Relaxed structures: I4/mmm TiH2(112) on Fm-3m HgPo(100)

4 cells of TiH2(112) on 3 of HgPo(100), with [11-1] along [001]; the film is strained by +3.3% and +1.2% in the plane and −4.4% along its normal. The learned potential PET-MAD placed the film on the substrate, for up to three pairs of terminations. DFT then relaxed up to 6 Å on each side of the interface, with the rest of the substrate held and the rest of the film rigid, and the same atoms of each slab alone.

The interface (56 H, 12 Hg, 12 Po and 28 Ti atoms), relaxed in r2SCAN+rVV10:
108
Lattice="4.3998 4.3998 0 -8.7996 4.3998 0 0 0 34.56" pbc="T T F"
Hg -2.205 2.192 6.717
Po -4.407 4.396 6.665
Po -0.007 4.396 6.665
Po 4.393 4.396 6.665
Hg -6.604 6.592 6.717
Hg -2.205 6.592 6.717
Hg -8.782 4.401 9.839
Hg -4.382 4.401 9.839
Hg 0.018 4.401 9.839
Po -2.184 2.201 9.897
Po -6.584 6.601 9.897
Po -2.184 6.601 9.897
Hg -6.581 6.6 12.872
Hg -2.17 6.606 12.871
Hg -2.166 2.213 13.011
Po 0.03 4.411 13.021
Po -8.766 4.388 13.126
Po -4.386 4.42 13.125
Hg -8.729 4.399 16.093
Hg -4.372 4.452 16.093
Hg 0.096 4.473 16.07
Po 2.177 2.284 16.283
Po -2.081 6.567 16.283
Po -2.116 2.26 16.72
H -0.05 2.518 18.828
H -5.659 3.671 18.84
H -1.857 4.324 18.828
H 2.08 4.637 18.832
H 0.264 6.452 18.834
H -5.099 7.514 18.838
Ti -0.44 0.638 18.909
Ti -3.737 3.931 18.911
H -7.321 5.294 18.852
H -3.48 5.851 18.85
Ti 1.821 2.771 19.037
Ti -1.602 6.193 19.037
H -1.305 1.494 20.324
H -2.877 3.069 20.325
Ti -0.978 3.395 20.262
Ti -6.49 4.482 20.331
Ti 1.198 5.57 20.26
Ti -4.29 6.683 20.332
H 0.9 3.691 20.38
H -4.59 4.779 20.37
H -0.682 5.272 20.38
H -6.157 6.348 20.442
H -2.425 7.015 20.441
H -3.993 8.584 20.369
H -0.178 2.553 21.844
H -1.821 4.193 21.844
H 2.026 4.758 21.843
H 0.383 6.397 21.842
Ti -0.451 0.632 21.879
Ti 1.749 2.836 21.91
H -5.655 3.641 21.877
Ti -3.74 3.922 21.879
H -7.339 5.309 21.875
H -3.461 5.835 21.877
Ti -1.538 6.121 21.91
H -5.133 7.515 21.876
H -1.314 1.462 23.368
H -2.911 3.06 23.368
Ti -1.011 3.361 23.369
H 0.886 3.661 23.368
Ti -6.511 4.462 23.369
H -4.614 4.761 23.368
H -0.711 5.26 23.368
Ti 1.188 5.561 23.369
H -6.21 6.359 23.368
Ti -4.311 6.661 23.369
H -2.414 6.961 23.368
H -4.011 8.559 23.368
Ti -0.508 0.567 24.828
Ti 1.692 2.767 24.828
Ti -3.808 3.867 24.828
Ti -1.608 6.067 24.828
H -0.227 2.49 24.855
H -5.727 3.59 24.855
H -1.883 4.145 24.854
H 1.973 4.69 24.855
H -7.383 5.245 24.854
H -3.527 5.79 24.855
H 0.317 6.345 24.854
H -5.183 7.444 24.854
H -1.415 1.451 26.25
H 0.785 3.651 26.25
H -4.715 4.75 26.25
H -2.515 6.95 26.25
H -2.924 2.96 26.254
H -0.724 5.16 26.254
H -6.224 6.26 26.254
H -4.024 8.459 26.254
Ti -1.069 3.305 26.411
Ti -6.569 4.405 26.411
Ti 1.131 5.505 26.411
Ti -4.369 6.605 26.411
Ti -0.524 0.556 27.508
Ti 1.676 2.756 27.508
Ti -3.824 3.856 27.508
Ti -1.624 6.056 27.508
H -0.195 2.428 27.938
H -5.694 3.528 27.938
H -1.95 4.182 27.933
H 2.005 4.628 27.938
H -7.45 5.282 27.933
H -3.494 5.728 27.938
H 0.249 6.382 27.933
H -5.25 7.482 27.933

The strained slab of I4/mmm TiH2(112) alone (56 H and 28 Ti atoms), relaxed in r2SCAN+rVV10:
84
Lattice="4.3998 4.3998 0 -8.7996 4.3998 0 0 0 22.4" pbc="T T F"
H -4.045 2.058 6.604
H -0.112 2.523 6.603
H -5.612 3.623 6.603
H -1.845 4.258 6.604
H 2.088 4.723 6.603
H -7.345 5.358 6.604
H -3.412 5.823 6.603
H -5.145 7.558 6.604
Ti -0.428 0.641 6.983
Ti 1.772 2.841 6.983
Ti -3.728 3.941 6.983
Ti -1.528 6.141 6.983
Ti -0.982 3.387 8.119
Ti -6.481 4.487 8.119
Ti 1.218 5.587 8.119
Ti -4.281 6.686 8.119
H -1.322 1.527 8.265
H -2.842 3.046 8.265
H 0.878 3.727 8.265
H -4.622 4.827 8.265
H -0.642 5.246 8.265
H -6.142 6.346 8.265
H -2.422 7.027 8.265
H -3.942 8.546 8.265
Ti -0.437 0.631 9.714
H -0.171 2.562 9.704
Ti 1.763 2.831 9.714
H -5.671 3.662 9.704
Ti -3.737 3.931 9.714
H -1.806 4.197 9.703
H 2.029 4.762 9.704
H -7.306 5.297 9.703
H -3.471 5.862 9.704
Ti -1.537 6.131 9.714
H 0.394 6.397 9.703
H -5.106 7.497 9.703
H -1.302 1.469 11.205
H -2.898 3.067 11.205
Ti -0.999 3.369 11.205
H 0.898 3.669 11.205
Ti -6.499 4.469 11.205
H -4.602 4.769 11.205
H -0.699 5.267 11.205
Ti 1.201 5.569 11.205
H -6.198 6.367 11.205
Ti -4.299 6.669 11.205
H -2.402 6.969 11.205
H -3.998 8.567 11.205
Ti -0.496 0.574 12.664
H -0.215 2.497 12.691
Ti 1.704 2.774 12.664
H -5.715 3.597 12.691
Ti -3.796 3.874 12.664
H -1.871 4.152 12.691
H 1.985 4.697 12.691
H -7.371 5.252 12.691
H -3.515 5.797 12.691
Ti -1.596 6.074 12.664
H 0.329 6.352 12.691
H -5.171 7.452 12.691
H -1.403 1.458 14.086
H -2.912 2.967 14.091
H 0.797 3.658 14.086
H -4.702 4.758 14.086
H -0.712 5.167 14.091
H -6.212 6.267 14.091
H -2.503 6.958 14.086
H -4.012 8.467 14.091
Ti -1.057 3.312 14.248
Ti -6.556 4.412 14.248
Ti 1.143 5.512 14.248
Ti -4.356 6.612 14.248
Ti -0.512 0.563 15.345
Ti 1.688 2.763 15.345
Ti -3.812 3.863 15.345
Ti -1.612 6.063 15.345
H -0.183 2.435 15.775
H -5.682 3.535 15.775
H -1.938 4.19 15.769
H 2.017 4.635 15.775
H -7.438 5.29 15.769
H -3.482 5.735 15.775
H 0.261 6.389 15.769
H -5.238 7.489 15.769
